Relaxed structures from a DFT study of interstitial H near the interface of nitrided SiO2 on the polar faces of 4H-SiC

They can include metastable forms and reference structures, such as a clean host or a free molecule. Learned potentials proposed many of the starting structures, and made any amorphous part.

A periodic cell (C83H4N13O62Si122, charge -1), relaxed in r2SCAN:
284
Lattice="11.0972 0 0 -0.4268 11.089 0 -0.4669 -0.38 26.8402" pbc="T T T"
C 7.972 0.706 0.552
C 2.022 2.051 0.711
C 3.275 7.281 0.735
C 0.177 7.946 0.693
C 10.121 2.937 0.799
C 6.285 6.562 0.848
N 4.994 1.382 0.93
C 1.194 5.062 0.876
N 8.35 8.797 0.889
N 5.389 9.561 0.89
N 2.438 10.243 0.949
N 10.53 10.969 0.907
N 7.073 3.634 0.96
N 4.173 4.298 0.976
N 9.225 5.821 0.999
Si 9.717 1.135 1.312
Si 7.946 7.057 1.35
Si 5.05 7.805 1.302
Si 1.981 8.541 1.337
Si 10.013 9.282 1.303
Si 7.081 10.001 1.258
Si 1.566 0.318 1.368
Si 6.663 1.92 1.351
Si 3.753 2.603 1.364
Si 0.755 3.332 1.422
Si 8.765 4.147 1.427
Si 5.828 4.887 1.411
Si 2.927 5.518 1.439
Si 4.133 10.747 1.371
Si -0.194 6.25 1.467
C 9.669 1.137 3.22
C 6.696 1.867 3.245
C 4.953 7.803 3.245
C 1.971 8.504 3.241
C 10.108 9.245 3.22
C 7.112 10.034 3.196
C 1.564 0.382 3.259
C 3.698 2.598 3.265
C 0.733 3.336 3.295
C 8.815 4.092 3.299
C 5.835 4.83 3.308
C 2.865 5.567 3.31
C -0.137 6.292 3.323
C 7.977 7.067 3.277
C 4.123 10.743 3.263
Si 8.819 10.489 3.847
Si 6.261 0.146 3.877
Si 3.274 0.878 3.893
Si 0.286 1.609 3.885
Si 8.392 2.361 3.887
Si 5.413 3.106 3.895
Si 2.441 3.836 3.915
Si 10.531 4.566 3.918
Si 7.536 5.346 3.91
Si 4.572 6.078 3.909
Si 1.574 6.791 3.909
Si 9.666 7.541 3.903
Si 6.679 8.293 3.857
Si 3.69 9.015 3.881
Si 0.703 9.741 3.876
C 6.263 0.144 5.787
C 3.277 0.881 5.794
C 0.288 1.613 5.782
C 8.4 2.356 5.787
C 5.42 3.097 5.795
C 2.435 3.839 5.804
C 10.537 4.574 5.804
C 7.546 5.33 5.804
C 4.567 6.068 5.805
C 1.575 6.797 5.806
C 9.679 7.543 5.801
C 6.684 8.288 5.779
C 3.691 9.017 5.794
C 0.713 9.743 5.78
C 8.824 10.486 5.761
Si 1.569 0.376 6.397
Si 9.677 1.115 6.391
Si 6.694 1.865 6.413
Si 3.717 2.607 6.41
Si 0.724 3.341 6.406
Si 8.82 4.091 6.401
Si 5.841 4.83 6.416
Si 2.865 5.569 6.414
Si -0.139 6.311 6.408
Si 7.968 7.056 6.413
Si 4.982 7.792 6.415
Si 1.993 8.521 6.425
Si 10.105 9.263 6.409
Si 7.116 10.003 6.403
Si 4.128 10.737 6.414
C 1.576 0.372 8.284
C 9.681 1.111 8.277
C 6.699 1.869 8.31
C 3.725 2.61 8.295
C 0.727 3.343 8.294
C 8.82 4.095 8.282
C 5.841 4.827 8.314
C 2.869 5.568 8.3
C -0.141 6.314 8.293
C 7.974 7.051 8.316
C 4.985 7.784 8.316
C 1.995 8.517 8.329
C 10.11 9.267 8.311
C 7.119 10.001 8.306
C 4.132 10.736 8.318
Si -0.125 -0.099 8.933
Si 7.979 0.635 8.933
Si 4.991 1.374 8.939
Si 2.027 2.086 8.887
Si 10.086 2.844 8.867
Si 7.124 3.599 8.934
Si 4.138 4.334 8.946
Si 1.156 5.101 8.891
Si 9.26 5.811 8.932
Si 6.266 6.553 8.943
Si 8.404 8.778 8.939
Si 5.413 9.502 8.946
Si 3.281 7.286 8.955
Si 0.283 8.028 8.952
Si 2.422 10.242 8.953
C 10.082 2.842 10.722
C -0.114 -0.09 10.844
C 7.984 0.639 10.837
C 4.989 1.374 10.839
C 2.04 2.075 10.753
C 7.135 3.603 10.835
C 1.161 5.112 10.757
C 9.268 5.807 10.84
C 6.273 6.551 10.845
C 8.411 8.785 10.839
C 4.144 4.335 10.861
C 3.276 7.277 10.867
C 0.275 8.024 10.866
C 5.411 9.491 10.851
C 2.42 10.236 10.87
Si 0.728 3.341 11.156
Si 9.705 1.15 11.441
Si 6.697 1.879 11.445
Si 8.862 4.07 11.441
Si 7.987 7.054 11.442
Si 1.586 0.402 11.502
Si 3.701 2.607 11.464
Si 5.863 4.829 11.482
Si 2.842 5.547 11.491
Si -0.124 6.283 11.491
Si 4.984 7.757 11.495
Si 1.982 8.502 11.489
Si 10.115 9.288 11.48
Si 7.117 10.005 11.459
Si 4.138 10.733 11.463
C 0.733 3.334 12.883
C 9.725 1.177 13.344
C 6.684 1.889 13.317
C 8.001 7.065 13.312
C 7.112 10.014 13.35
C 3.688 2.618 13.377
C 8.901 4.056 13.365
C 5.906 4.838 13.403
C 2.825 5.509 13.432
C 4.97 7.727 13.421
C 1.971 8.493 13.376
C 10.115 9.32 13.395
C 4.139 10.719 13.355
C 1.591 0.423 13.497
C -0.127 6.26 13.451
Si 0.358 1.845 13.906
Si 8.406 2.364 13.935
Si 2.213 3.742 13.896
Si -0.374 4.389 13.909
Si 7.666 5.338 13.934
Si 3.688 8.991 13.929
Si 6.258 0.164 13.951
Si 3.333 0.893 14.005
Si 5.423 3.132 13.995
Si 9.68 7.592 13.966
Si 6.699 8.269 13.979
Si 8.806 10.56 13.956
Si 4.551 5.967 14.062
Si 1.571 6.741 14.085
Si 0.724 9.751 14.075
C 0.735 3.306 15.205
O 7.97 5.461 15.549
H 6.712 8.261 15.461
O 3.636 0.969 15.631
O 8.387 2.198 15.577
O 3.503 8.953 15.554
O 8.556 10.745 15.595
N 6.305 0.41 15.698
O 4.545 5.677 15.705
N 9.522 7.789 15.681
N 5.377 3.103 15.759
N 0.756 9.439 15.825
N 1.648 6.806 15.863
Si 7.925 0.761 16.209
Si 5.056 1.46 16.291
H 0.721 3.281 16.294
Si 2.153 8.447 16.298
Si 9.002 6.333 16.442
Si 5.013 4.494 16.74
O 10.374 5.458 16.719
Si -0.597 8.787 16.708
Si 0.637 6.264 17.182
O 6.125 5.184 17.712
O 0.057 7.694 17.729
O 7.924 0.883 17.79
O 3.927 3.918 17.844
O 8.225 6.793 17.752
O 2.629 8.431 17.821
O 9.809 9.713 17.838
O 4.891 1.489 17.902
Si 6.88 6.358 18.525
O 1.219 5.668 18.595
O 5.963 7.684 18.7
Si 4.014 2.571 18.76
O 0.293 0.669 18.897
O 2.529 1.997 19.032
Si 10.037 10.465 19.249
Si 7.641 0.386 19.296
O 6.032 10.357 19.319
Si 2.497 8.861 19.359
O 2.094 10.427 19.363
Si 1.744 0.735 19.624
Si 5.558 8.852 19.753
O 8.583 10.807 19.787
O 7.453 5.807 19.922
O 10.177 6.175 20.024
Si 0.714 6.381 20.013
O 3.968 8.785 20.012
O 1.452 7.848 20.077
O 7.457 1.728 20.171
O 4.721 2.76 20.184
O -0.358 9.787 20.582
Si 8.842 5.526 20.712
O 8.914 3.902 20.874
O 6.283 8.481 21.139
O 1.466 0.806 21.231
Si 7.933 2.711 21.384
O 1.2 5.7 21.397
Si 5.133 2.521 21.727
Si 0.235 10.618 21.875
O 6.533 3.318 21.965
O 5.461 0.98 22.136
O 8.699 6.213 22.146
O 7.559 10.548 22.13
O 8.728 1.88 22.529
Si 6.684 9.247 22.492
O 3.878 2.941 22.632
O 10.535 0.007 22.79
O 1.265 9.819 22.841
Si 8.99 0.354 23.019
Si 1.321 5.752 23.012
O 6.32 5.991 23.278
O 5.373 9.743 23.295
O 1.734 4.254 23.435
Si 7.776 6.686 23.37
O 7.591 8.285 23.369
Si 5.305 0.172 23.538
O 2.48 6.776 23.492
O -0.047 6.151 23.764
O 3.741 0.147 23.85
Si 3.101 3.552 23.907
Si 2.094 10.244 24.189
O 4.123 4.632 24.5
O 8.624 -0.007 24.569
Si 5.429 5.592 24.595
O 8.605 6.46 24.724
O 6.145 0.845 24.769
Si 3.144 7.376 24.846
O 4.735 7.065 24.905
O 2.739 8.944 24.884
O 2.613 2.465 25.003
Si 10.103 6.03 25.081
O 1.563 0.035 25.157
O -0.069 2.07 25.211
O 6.56 4.701 25.313
O 8.276 2.335 25.352
O 10.01 4.434 25.429
Si 7.601 0.841 25.523
Si 1.421 1.578 25.674
Si 9.741 2.883 25.817
H 6.412 4.104 26.057
O -0.361 7.141 26.121
O 2.502 6.663 26.159
H 0.781 4.694 26.627

A periodic cell (C83H4N13O62Si122, charge +1), relaxed in HSE06:
284
Lattice="11.0972 0 0 -0.4268 11.089 0 -0.4669 -0.38 26.8402" pbc="T T T"
C 7.988 0.689 0.558
C 2.03 2.059 0.723
C 3.28 7.29 0.699
C 0.204 7.95 0.688
C 10.139 2.939 0.82
C 6.333 6.513 0.761
N 4.999 1.366 0.94
N 7.083 3.625 0.916
C 1.211 5.06 0.879
N 8.372 8.78 0.906
N 5.403 9.563 0.885
N 10.54 10.971 0.917
N 4.185 4.288 0.993
N 9.259 5.831 1.029
N 2.445 10.246 0.959
Si 9.733 1.127 1.336
Si 5.017 7.856 1.292
Si 1.987 8.55 1.348
Si 10.046 9.287 1.315
Si 7.101 9.99 1.279
Si 1.575 0.323 1.377
Si 6.658 1.811 1.384
Si 3.75 2.584 1.387
Si 0.779 3.331 1.444
Si 2.929 5.527 1.446
Si 8.045 7.081 1.424
Si 4.126 10.74 1.383
Si 8.879 4.168 1.492
Si 5.776 4.837 1.493
Si -0.143 6.264 1.486
C 9.684 1.132 3.228
C 6.715 1.869 3.242
C 4.994 7.768 3.204
C 1.99 8.496 3.239
C 10.125 9.237 3.22
C 7.128 10.028 3.196
C 1.577 0.377 3.26
C 3.712 2.588 3.271
C 0.747 3.332 3.305
C 8.824 4.085 3.318
C 5.864 4.816 3.32
C 2.882 5.563 3.307
C -0.119 6.288 3.331
C 7.977 7.056 3.289
C 4.141 10.731 3.261
Si 6.274 0.134 3.892
Si 3.283 0.865 3.908
Si 0.302 1.602 3.902
Si 8.414 2.345 3.91
Si 5.418 3.083 3.919
Si 2.453 3.828 3.931
Si 10.559 4.563 3.943
Si 7.559 5.337 3.945
Si 4.578 6.066 3.924
Si 1.592 6.789 3.927
Si 9.69 7.54 3.921
Si 6.696 8.297 3.876
Si 3.708 9.002 3.878
Si 0.721 9.737 3.888
Si 8.839 10.482 3.862
C 6.276 0.14 5.782
C 3.289 0.871 5.792
C 0.3 1.605 5.784
C 8.411 2.349 5.789
C 5.433 3.091 5.794
C 2.448 3.832 5.804
C 10.548 4.567 5.809
C 7.557 5.324 5.811
C 4.582 6.06 5.799
C 1.588 6.789 5.807
C 9.687 7.536 5.799
C 6.694 8.282 5.775
C 3.711 9.001 5.777
C 0.727 9.734 5.778
C 8.836 10.478 5.759
Si 1.581 0.367 6.407
Si 9.691 1.107 6.403
Si 6.707 1.858 6.428
Si 3.726 2.597 6.422
Si 0.737 3.332 6.419
Si 8.833 4.083 6.418
Si 5.852 4.822 6.433
Si 2.876 5.561 6.426
Si -0.128 6.305 6.42
Si 7.979 7.051 6.429
Si 4.995 7.784 6.427
Si 2.008 8.513 6.432
Si 10.118 9.257 6.421
Si 7.129 9.998 6.413
Si 4.14 10.727 6.42
C 1.584 0.364 8.28
C 9.689 1.103 8.274
C 6.706 1.862 8.307
C 3.734 2.603 8.291
C 0.737 3.336 8.291
C 8.827 4.089 8.281
C 5.848 4.82 8.312
C 2.879 5.562 8.296
C -0.133 6.309 8.289
C 7.981 7.045 8.313
C 4.992 7.777 8.31
C 2.006 8.511 8.322
C 10.119 9.26 8.306
C 7.126 9.995 8.3
C 4.14 10.726 8.309
Si -0.116 -0.106 8.939
Si 7.987 0.629 8.938
Si 4.997 1.365 8.943
Si 2.035 2.077 8.89
Si 10.093 2.837 8.869
Si 7.131 3.592 8.941
Si 1.164 5.096 8.893
Si 9.268 5.805 8.938
Si 6.272 6.547 8.949
Si 8.412 8.773 8.943
Si 5.42 9.495 8.95
Si 4.144 4.327 8.954
Si 3.288 7.279 8.961
Si 0.292 8.022 8.956
Si 2.43 10.235 8.959
C 2.046 2.067 10.745
C 10.085 2.836 10.712
C 1.166 5.109 10.748
C -0.109 -0.096 10.838
C 7.988 0.634 10.828
C 4.992 1.366 10.831
C 7.138 3.598 10.828
C 9.272 5.802 10.832
C 6.275 6.545 10.838
C 8.414 8.781 10.83
C 5.413 9.484 10.844
C 4.147 4.329 10.855
C 3.279 7.27 10.861
C 0.278 8.018 10.858
C 2.423 10.23 10.863
Si 0.732 3.335 11.143
Si 9.709 1.145 11.437
Si 6.7 1.874 11.441
Si 8.866 4.064 11.439
Si 7.99 7.049 11.436
Si 1.59 0.396 11.505
Si 3.704 2.601 11.463
Si 5.865 4.823 11.48
Si 2.844 5.541 11.493
Si -0.121 6.277 11.491
Si 4.985 7.752 11.495
Si 1.984 8.496 11.487
Si 10.118 9.282 11.477
Si 7.119 10.001 11.454
Si 4.14 10.727 11.462
C 0.734 3.33 12.864
C 9.727 1.173 13.331
C 6.683 1.887 13.306
C 7.999 7.061 13.296
C 7.109 10.011 13.336
C 4.136 10.713 13.348
C 3.687 2.614 13.367
C 8.903 4.051 13.352
C 5.906 4.833 13.39
C 2.824 5.503 13.425
C -0.129 6.253 13.439
C 4.968 7.722 13.411
C 1.966 8.485 13.368
C 10.111 9.315 13.382
C 1.591 0.418 13.487
Si 6.255 0.164 13.943
Si 0.358 1.842 13.889
Si 8.406 2.359 13.922
Si 2.21 3.736 13.881
Si -0.373 4.383 13.894
Si 7.666 5.334 13.92
Si 3.682 8.983 13.925
Si 8.802 10.556 13.942
Si 3.334 0.89 14.001
Si 5.421 3.13 13.988
Si 9.677 7.585 13.954
Si 6.699 8.266 13.966
Si 4.551 5.962 14.053
Si 1.566 6.733 14.081
Si 0.717 9.744 14.065
C 0.734 3.3 15.177
H 6.713 8.264 15.445
O 7.962 5.459 15.53
O 3.483 8.942 15.546
O 3.641 0.973 15.622
O 8.389 2.193 15.559
O 8.548 10.743 15.574
N 6.301 0.417 15.683
N 5.374 3.108 15.747
O 4.55 5.675 15.691
N 9.507 7.781 15.665
N 0.735 9.43 15.808
N 1.632 6.799 15.857
Si 7.921 0.759 16.186
Si 5.056 1.47 16.285
H 0.718 3.271 16.265
Si 2.129 8.441 16.282
Si 8.994 6.324 16.426
Si 5.016 4.498 16.73
O 10.365 5.449 16.69
Si -0.617 8.779 16.692
Si 0.612 6.262 17.172
O 6.128 5.179 17.706
O 8.231 6.767 17.749
O 0.03 7.687 17.717
O 7.916 0.872 17.766
O 3.93 3.934 17.838
O 2.583 8.439 17.81
O 9.783 9.7 17.824
O 4.903 1.519 17.9
Si 6.884 6.348 18.519
O 1.155 5.662 18.602
Si 3.998 2.587 18.745
O 5.971 7.674 18.697
O 0.28 0.664 18.834
O 2.515 1.992 18.956
Si 10.016 10.479 19.214
Si 7.625 0.378 19.263
Si 2.467 8.861 19.346
O 6.031 10.338 19.314
O 2.072 10.426 19.378
Si 1.725 0.747 19.563
Si 5.535 8.84 19.732
O 9.002 -0.254 19.779
O 7.444 5.808 19.929
Si 0.683 6.385 20.015
O 3.947 8.776 19.976
O 7.415 1.716 20.143
O 10.145 6.21 20.126
O 1.43 7.843 20.08
O 4.62 2.78 20.218
O -0.376 9.827 20.563
Si 8.808 5.509 20.743
O 8.923 3.881 20.856
O 6.213 8.467 21.145
O 1.43 0.877 21.166
Si 7.915 2.702 21.332
O 1.193 5.678 21.39
Si 5.126 2.6 21.732
Si 0.219 10.692 21.82
O 6.542 3.371 21.897
O 5.439 1.066 22.175
O 8.568 6.104 22.221
O 7.619 10.416 22.18
O 8.639 1.842 22.509
Si 6.616 9.204 22.501
O 10.54 0.072 22.77
O 3.987 3.103 22.75
O 1.264 9.928 22.8
Si 8.986 0.338 22.993
Si 1.297 5.781 22.988
O 5.338 9.809 23.279
O 7.34 8.145 23.439
Si 5.287 0.229 23.545
O 1.829 4.363 23.519
Si 7.732 6.596 23.484
O 2.361 6.901 23.463
O 6.397 5.699 23.692
O -0.083 6.117 23.756
O 3.734 0.21 23.904
Si 3.175 3.654 24.015
Si 2.034 10.357 24.16
O 8.655 0.041 24.576
O 4.587 7.309 24.748
O 6.148 0.861 24.799
O 4.189 4.668 24.769
Si 5.282 5.85 24.834
O 8.635 6.524 24.806
Si 2.985 7.519 24.804
O 2.553 9.049 24.932
O 1.511 0.133 25.136
O 2.631 2.545 25.066
Si 10.125 6.051 25.098
O -0.069 2.15 25.232
O 8.232 2.381 25.424
Si 7.61 0.842 25.514
O 9.969 4.469 25.486
Si 1.421 1.652 25.68
Si 9.734 2.914 25.839
O 2.52 6.711 26.143
O -0.306 7.138 26.142
O 6.092 5.772 26.238
H 0.787 4.688 26.63
H 6.658 3.318 26.733

A periodic cell (C83H4N13O62Si122, net moment 1 μB), relaxed in HSE06:
284
Lattice="11.0972 0 0 -0.4268 11.089 0 -0.4669 -0.38 26.8402" pbc="T T T"
C 7.982 0.7 0.568
C 2.031 2.058 0.722
C 3.275 7.288 0.73
C 0.168 7.941 0.685
C 10.127 2.933 0.826
C 1.205 5.061 0.887
N 8.363 8.794 0.915
N 5.391 9.572 0.908
N 10.538 10.97 0.926
N 5.002 1.381 0.953
N 7.096 3.604 1.017
N 4.189 4.295 0.982
N 9.221 5.822 1.016
C 6.3 6.589 1.015
N 2.441 10.247 0.965
Si 9.723 1.131 1.337
Si 5.002 7.872 1.347
Si 1.975 8.548 1.345
Si 10.032 9.291 1.325
Si 7.09 10.011 1.286
Si 1.573 0.324 1.384
Si 6.676 1.906 1.381
Si 3.76 2.598 1.381
Si 0.764 3.33 1.443
Si 5.845 4.805 1.421
Si 8.029 7.091 1.434
Si 4.129 10.763 1.395
Si 8.766 4.129 1.462
Si 2.938 5.518 1.454
Si -0.179 6.247 1.482
C 9.675 1.135 3.235
C 1.973 8.502 3.244
C 10.115 9.243 3.232
C 7.118 10.033 3.209
C 1.57 0.384 3.269
C 6.702 1.856 3.267
C 3.705 2.599 3.274
C 0.741 3.335 3.308
C 8.827 4.091 3.322
C 5.846 4.831 3.311
C 2.873 5.566 3.317
C -0.132 6.291 3.331
C 7.98 7.066 3.312
C 4.962 7.797 3.257
C 4.128 10.741 3.277
Si 6.265 0.143 3.9
Si 3.278 0.879 3.908
Si 0.292 1.608 3.9
Si 8.399 2.355 3.907
Si 5.42 3.098 3.91
Si 2.447 3.833 3.929
Si 10.541 4.563 3.937
Si 7.545 5.333 3.935
Si 4.576 6.069 3.923
Si 1.58 6.79 3.92
Si 9.684 7.543 3.928
Si 6.685 8.302 3.885
Si 3.686 9.019 3.896
Si 0.71 9.744 3.889
Si 8.827 10.489 3.865
C 6.267 0.14 5.797
C 3.282 0.88 5.799
C 0.292 1.611 5.789
C 8.405 2.354 5.796
C 5.425 3.097 5.799
C 2.441 3.837 5.809
C 10.543 4.572 5.813
C 7.55 5.328 5.814
C 4.573 6.066 5.808
C 1.58 6.795 5.808
C 9.684 7.541 5.809
C 6.687 8.287 5.788
C 3.695 9.012 5.796
C 0.718 9.741 5.784
C 8.828 10.482 5.767
Si 1.574 0.375 6.405
Si 9.682 1.113 6.401
Si 6.699 1.863 6.423
Si 3.722 2.605 6.418
Si 0.73 3.338 6.415
Si 8.826 4.088 6.412
Si 5.845 4.827 6.428
Si 2.869 5.567 6.421
Si -0.134 6.307 6.418
Si 7.972 7.053 6.426
Si 4.984 7.789 6.426
Si 1.996 8.517 6.433
Si 10.11 9.262 6.42
Si 7.121 10.002 6.416
Si 4.131 10.735 6.424
C 1.579 0.368 8.283
C 9.684 1.107 8.278
C 6.701 1.866 8.311
C 3.729 2.608 8.294
C 0.731 3.34 8.295
C 8.822 4.093 8.283
C 5.843 4.825 8.315
C 2.873 5.566 8.298
C -0.138 6.312 8.293
C 7.976 7.048 8.317
C 4.987 7.781 8.315
C 1.998 8.514 8.328
C 10.114 9.264 8.312
C 7.122 9.998 8.307
C 4.134 10.732 8.317
Si -0.122 -0.101 8.936
Si 7.982 0.633 8.935
Si 4.993 1.371 8.94
Si 2.031 2.082 8.886
Si 10.088 2.841 8.866
Si 7.127 3.597 8.937
Si 4.14 4.331 8.949
Si 1.159 5.1 8.89
Si 9.263 5.808 8.934
Si 6.267 6.55 8.945
Si 8.407 8.776 8.942
Si 5.415 9.498 8.948
Si 3.283 7.283 8.958
Si 0.286 8.025 8.955
Si 2.424 10.239 8.956
C 2.043 2.07 10.745
C 10.081 2.838 10.713
C 1.162 5.111 10.749
C -0.112 -0.093 10.839
C 7.985 0.637 10.83
C 4.99 1.37 10.832
C 7.136 3.601 10.829
C 9.269 5.803 10.834
C 6.273 6.548 10.839
C 8.412 8.783 10.833
C 5.411 9.486 10.845
C 4.145 4.332 10.855
C 3.277 7.273 10.861
C 0.275 8.021 10.86
C 2.419 10.233 10.863
Si 0.729 3.337 11.139
Si 9.706 1.147 11.434
Si 6.698 1.877 11.436
Si 8.863 4.066 11.435
Si 7.989 7.051 11.434
Si 1.586 0.398 11.498
Si 3.702 2.604 11.457
Si 5.863 4.825 11.476
Si 2.842 5.543 11.486
Si -0.123 6.279 11.487
Si 4.984 7.753 11.49
Si 1.982 8.498 11.481
Si 10.115 9.285 11.474
Si 7.117 10.002 11.45
Si 4.138 10.729 11.455
C 0.732 3.331 12.862
C 9.726 1.174 13.332
C 6.683 1.887 13.303
C 8 7.062 13.298
C 7.11 10.011 13.335
C 4.136 10.714 13.341
C 3.686 2.616 13.363
C 8.903 4.051 13.352
C 5.906 4.834 13.39
C 2.823 5.503 13.419
C -0.129 6.254 13.438
C 4.968 7.722 13.41
C 1.968 8.488 13.364
C 10.112 9.317 13.383
C 1.589 0.42 13.482
Si 6.256 0.163 13.933
Si 0.357 1.843 13.885
Si 8.405 2.359 13.921
Si 2.209 3.738 13.876
Si -0.374 4.384 13.89
Si 7.667 5.335 13.918
Si 3.685 8.985 13.916
Si 8.802 10.557 13.942
Si 3.332 0.891 13.988
Si 5.42 3.129 13.981
Si 4.549 5.96 14.048
Si 9.68 7.587 13.951
Si 6.699 8.266 13.963
Si 1.568 6.737 14.071
Si 0.72 9.746 14.06
C 0.734 3.302 15.175
H 6.713 8.262 15.443
O 7.972 5.458 15.529
O 3.494 8.946 15.538
O 3.635 0.967 15.608
O 8.385 2.191 15.56
O 8.548 10.742 15.576
N 6.301 0.409 15.675
N 5.373 3.099 15.741
O 4.539 5.664 15.686
N 9.519 7.783 15.665
N 1.643 6.803 15.846
N 0.748 9.432 15.804
Si 7.918 0.756 16.186
Si 5.052 1.458 16.266
H 0.719 3.274 16.262
Si 2.142 8.444 16.275
Si 9.001 6.328 16.422
Si 5.009 4.487 16.722
O 10.372 5.453 16.695
Si -0.6 8.778 16.689
Si 0.63 6.26 17.158
O 6.117 5.184 17.691
O 8.22 6.781 17.733
O 0.052 7.685 17.709
O 7.907 0.869 17.766
O 3.933 3.911 17.832
O 2.609 8.443 17.8
O 9.814 9.701 17.825
O 4.886 1.482 17.876
Si 6.878 6.348 18.504
O 1.207 5.663 18.575
Si 4.003 2.556 18.73
O 5.97 7.672 18.711
O 0.282 0.665 18.866
O 2.517 1.987 18.983
Si 10.028 10.466 19.227
Si 7.631 0.37 19.267
Si 2.483 8.86 19.338
O 6.029 10.337 19.315
O 2.08 10.423 19.368
Si 1.73 0.736 19.59
Si 5.545 8.84 19.749
O 8.574 10.8 19.762
O 7.451 5.789 19.9
O 10.167 6.159 20.007
Si 0.701 6.381 19.982
O 3.955 8.774 19.988
O 1.438 7.843 20.055
O 7.44 1.705 20.152
O 4.689 2.718 20.171
O -0.371 9.812 20.577
Si 8.838 5.5 20.677
O 8.9 3.88 20.857
O 1.447 0.841 21.195
O 6.241 8.481 21.158
Si 7.909 2.693 21.354
O 1.167 5.712 21.384
Si 5.115 2.503 21.705
Si 0.222 10.662 21.85
O 6.511 3.309 21.927
O 8.691 6.185 22.122
O 7.601 10.494 22.146
O 5.459 0.98 22.157
O 8.679 1.869 22.52
Si 6.676 9.234 22.501
O 3.865 2.932 22.617
O 10.538 0.053 22.785
O 1.257 9.879 22.824
Si 8.988 0.358 23.017
Si 1.275 5.748 22.989
O 6.335 5.886 23.285
Si 7.766 6.641 23.331
O 5.396 9.759 23.328
O 1.723 4.264 23.412
O 7.539 8.224 23.384
O 2.399 6.794 23.498
Si 5.312 0.181 23.56
O -0.093 6.123 23.764
O 3.752 0.148 23.883
Si 3.085 3.553 23.875
Si 2.066 10.288 24.177
O 4.122 4.638 24.452
Si 5.33 5.683 24.539
O 8.625 0.02 24.575
O 8.547 6.345 24.721
O 6.146 0.856 24.792
O 4.66 7.147 24.808
Si 3.06 7.422 24.827
O 2.643 8.97 24.893
O 2.604 2.5 25.004
Si 10.088 6.011 25.091
O 1.551 0.073 25.158
O -0.066 2.095 25.235
O 8.273 2.357 25.376
Si 7.602 0.857 25.533
O 10 4.435 25.485
Si 1.425 1.606 25.683
O 6.26 5.071 25.708
H 7.194 5.31 25.662
Si 9.743 2.876 25.85
O -0.411 7.142 26.126
O 2.525 6.683 26.171
H 0.787 4.687 26.639
